Relaxed surfaces of Cd5SeTe4 (R3m)

Miller indices refer to the conventional cell with roughly a = 4.5 Å, c = 55.8 Å. A slab's termination, or an adsorbate's site, needn't be the most stable one. Unless it was free, the lattice is the bulk crystal's, which may come from another functional.

A (11-20) slab (25 Cd, 5 Se and 20 Te atoms), relaxed in r2SCAN+rVV10:
50
Lattice="7.8815 0 0 2.6272 18.5734 0 0 0 23.4807" pbc="T T F"
Te 2.589 4.293 6.895
Te 7.842 8.117 6.881
Te 5.19 11.901 6.878
Te 2.565 15.76 6.929
Se 5.292 0.713 7.32
Cd 2.329 6.933 7.686
Cd 7.575 10.751 7.681
Cd 4.917 14.531 7.69
Cd 4.967 3.23 7.777
Cd 10.239 18.314 7.976
Cd 1.489 3.489 9.348
Cd 6.736 7.324 9.332
Cd 4.069 11.056 9.305
Cd 9.306 14.855 9.323
Te 4.051 8.219 9.435
Te 9.292 12.02 9.442
Cd 4.04 0.016 9.525
Te 6.731 4.492 9.479
Te 6.631 15.755 9.483
Se 1.459 0.833 9.602
Cd 0.073 0.036 11.74
Se 5.364 0.811 11.74
Cd 5.396 3.479 11.74
Te 2.733 4.423 11.74
Cd 2.75 7.259 11.74
Te 7.969 8.225 11.74
Cd 7.978 11.06 11.74
Te 5.284 11.925 11.74
Cd 5.294 14.75 11.74
Te 2.648 15.762 11.74
Se 1.459 0.833 13.879
Cd 4.04 0.016 13.956
Te 6.731 4.492 14.002
Te 4.051 8.219 14.046
Te 9.292 12.02 14.038
Te 6.631 15.755 13.998
Cd 1.489 3.489 14.132
Cd 6.736 7.324 14.148
Cd 4.069 11.056 14.176
Cd 9.306 14.855 14.157
Cd 10.239 18.314 15.505
Cd 4.967 3.23 15.704
Cd 2.329 6.933 15.795
Cd 7.575 10.751 15.8
Cd 4.917 14.531 15.79
Se 5.292 0.713 16.161
Te 2.589 4.293 16.586
Te 7.842 8.117 16.6
Te 5.19 11.901 16.602
Te 2.565 15.76 16.552

A (0 1 -1 20) slab (25 Cd, 5 Se and 20 Te atoms), relaxed in r2SCAN+rVV10 with the first 10 atoms held:
50
Lattice="4.5504 0 0 0 32.174 0 0 0 23.7727" pbc="T T F"
Cd 0 6.226 11.74
Te 2.275 7.867 11.784
Cd 0 12.71 11.808
Se 2.275 1.481 11.854
Te 2.275 14.352 11.857
Cd 0 19.196 11.881
Te 2.275 20.839 11.929
Cd 0 -0.001 12.033
Cd 0 25.682 11.953
Te 2.275 27.323 11.999
Te 2.275 14.558 6.983
Te 2.275 21.054 7.048
Te 2.275 27.519 7.103
Te 2.275 1.795 7.155
Se 2.275 7.649 7.369
Cd 0 13.212 7.768
Cd 0 19.711 7.839
Cd 0 26.187 7.906
Cd 0 0.457 7.958
Cd 0 6.555 8.078
Cd 2.275 9.368 9.355
Cd 2.275 15.892 9.448
Te 0 11.048 9.486
Cd 2.275 22.374 9.521
Te 0 17.571 9.585
Cd 2.275 28.838 9.578
Cd 2.275 3.065 9.659
Se 0 4.518 9.721
Te 0 24.054 9.667
Te 0 30.518 9.739
Te 0 4.577 14.032
Cd 2.275 2.901 14.128
Te 0 11.02 14.066
Te 0 17.515 14.149
Se 0 30.502 14.102
Cd 2.275 9.339 14.232
Cd 2.275 15.844 14.309
Cd 2.275 22.41 14.347
Te 0 24.106 14.294
Cd 2.275 29.06 14.257
Cd 0 0.26 15.834
Cd 0 6.656 15.844
Cd 0 26.451 15.818
Cd 0 13.109 15.871
Cd 0 19.64 15.918
Se 2.275 27.606 16.444
Te 2.275 1.583 16.617
Te 2.275 7.979 16.677
Te 2.275 14.423 16.718
Te 2.275 20.956 16.747

A (11-23) slab (25 Cd, 5 Se and 20 Te atoms), relaxed in r2SCAN+rVV10 with the first 18 atoms held:
50
Lattice="7.8815 0 0 -1.3136 18.7122 0 0 0 25.3291" pbc="T T F"
Cd 5.254 2.782 10.782
Te 2.627 3.758 10.902
Cd 2.627 6.553 11.244
Te 0 7.533 11.364
Cd 0 10.328 11.707
Te 5.254 11.308 11.827
Cd 5.254 14.103 12.169
Te 2.627 15.081 12.289
Cd 2.627 17.887 12.633
Se 0 18.592 12.719
Cd 1.314 2.506 13.041
Te 6.568 3.482 13.16
Cd 6.568 6.276 13.502
Te 3.941 7.257 13.623
Cd 3.941 10.052 13.965
Te 1.314 11.032 14.085
Cd 1.314 13.826 14.427
Te 6.568 14.804 14.547
Te 4.973 11.764 7.013
Te 2.371 15.614 7.463
Cd -0.539 11.687 8.142
Cd 4.687 14.33 8.122
Se 1.213 0.309 8.273
Te 6.341 3.87 8.389
Te 3.768 7.609 8.844
Cd 2.225 18.043 8.831
Cd 0.86 2.747 9.06
Cd 4.213 10.261 9.399
Cd 6.154 6.383 9.509
Te 1.58 11.602 9.707
Cd 1.406 14.475 9.844
Te 6.549 15.25 9.954
Cd 6.597 18.082 10.427
Se 5.307 0.126 10.556
Se 3.977 18.444 14.84
Cd 6.541 17.627 14.88
Te 2.672 3.413 15.336
Cd 5.27 2.348 15.474
Cd -0.518 9.622 15.703
Te 0.01 6.91 15.909
Cd 2.795 6.245 16.076
Cd 4.798 13.304 16.079
Cd 2.245 17.128 16.301
Te 4.962 10.602 16.552
Cd 0.975 1.936 16.913
Te 2.439 14.448 16.934
Se -0.033 18.076 17.093
Cd 6.026 5.508 17.593
Te 6.464 2.781 17.946
Te 3.901 6.893 18.442

A (11-26) slab (25 Cd, 5 Se and 20 Te atoms), relaxed in r2SCAN+rVV10 with the first 18 atoms held:
50
Lattice="7.8815 0 0 2.6272 19.1227 0 0 0 25.159" pbc="T T F"
Cd 7.881 8.482 10.705
Te 5.254 9.441 10.94
Cd 1.314 0.557 11.106
Te 6.568 1.512 11.339
Cd 5.254 12.176 11.61
Te 2.627 13.133 11.844
Cd 6.568 4.246 12.009
Te 3.941 5.206 12.244
Cd 2.627 15.879 12.517
Se 7.881 16.568 12.686
Cd 3.941 7.941 12.915
Te 1.314 8.9 13.15
Cd 5.254 0.016 13.315
Te 2.627 0.971 13.549
Cd 9.195 11.635 13.819
Te 6.568 12.592 14.054
Cd 2.627 3.705 14.219
Te 7.881 4.664 14.454
Te 2.323 14.182 7.135
Te 3.651 6.22 7.534
Cd 4.712 13.945 8.189
Se 7.647 17.522 8.296
Te 8.946 9.841 8.415
Cd 6.04 5.918 8.562
Te 2.385 1.901 8.811
Cd 9.935 16.472 8.771
Cd 3.425 8.603 9.024
Cd 9.472 12.407 9.316
Cd 4.779 0.727 9.405
Cd 2.908 4.448 9.733
Te 6.805 13.602 9.742
Te 8.131 5.697 10.135
Cd 6.57 16.389 10.428
Se 3.927 17.056 10.482
Cd 6.519 15.359 14.745
Se 3.995 16.243 14.727
Te 5.282 8.237 15.348
Cd 8.036 7.433 15.404
Cd 4.763 10.966 15.473
Te 6.591 0.398 15.75
Cd 6.063 3.118 15.89
Cd 4.093 18.772 15.854
Cd 2.326 14.71 16.039
Te 2.409 11.966 16.4
Te 3.653 3.926 16.833
Cd 3.359 6.678 16.823
Se 7.893 15.458 16.938
Cd 7.343 17.981 17.241
Te 1.272 8.056 17.771
Te 5.125 18.985 18.322
